Relaxed point defects in Mo6PtZn3N2 (R32)

Each is one defect in a periodic cell, named by the atoms that it adds and removes. Nearby atoms may have rearranged, and its site needn't be the most stable one. Unless it was free, the lattice is the bulk crystal's, which may come from another functional.

One N vacancy (Mo24N7Pt4Zn12), relaxed in r2SCAN:
47
Lattice="4.8087 -2.7763 7.818 -4.8087 -2.7763 7.818 0 -5.5526 -7.818" pbc="T T T"
Pt 0 -5.553 -4.219
Mo 0.789 -6.948 -1.959
Mo -1.603 -5.538 -1.959
Mo 0.814 -4.172 -1.959
N -1.24 -7.636 -1.932
N 2.424 -5.585 -1.932
N -1.184 -3.437 -1.932
Mo -3.293 -7.861 -1.23
Mo 3.645 -7.25 -1.23
Mo -0.352 -1.547 -1.23
Mo 2.798 -4.847 0
Mo -2.01 -3.482 0
Pt 0 -5.553 0.326
Zn 1.753 -7.353 0.769
Zn -2.436 -6.17 0.769
Zn 0.683 -3.134 0.769
Mo -0.384 -7.211 2.623
Mo 1.628 -5.056 2.623
Mo -1.244 -4.391 2.623
Zn 2.382 -7.719 3.129
Zn -3.067 -6.532 3.129
Zn 0.685 -2.407 3.129
Mo -2.021 -9.054 3.909
N 0 -5.553 3.909
Mo 4.043 -5.553 3.909
Mo -2.021 -2.051 3.909
Zn 0.685 -8.699 4.689
Zn -3.067 -4.573 4.689
Zn 2.382 -3.386 4.689
Mo -1.244 -6.714 5.195
Mo 1.628 -6.049 5.195
Mo -0.384 -3.894 5.195
Zn 0.683 -7.971 7.049
Zn -2.436 -4.935 7.049
Zn 1.753 -3.752 7.049
Pt 0 -5.553 7.492
Mo -0.788 -2.776 7.818
Mo -0.352 -9.558 9.048
Mo 3.645 -3.855 9.048
Mo -3.293 -3.245 9.048
N -1.184 -7.668 9.75
N 2.424 -5.521 9.75
N -1.24 -3.469 9.75
Mo 0.814 -6.933 9.777
Mo -1.603 -5.567 9.777
Mo 0.789 -4.158 9.777
Pt 0 -5.553 12.037
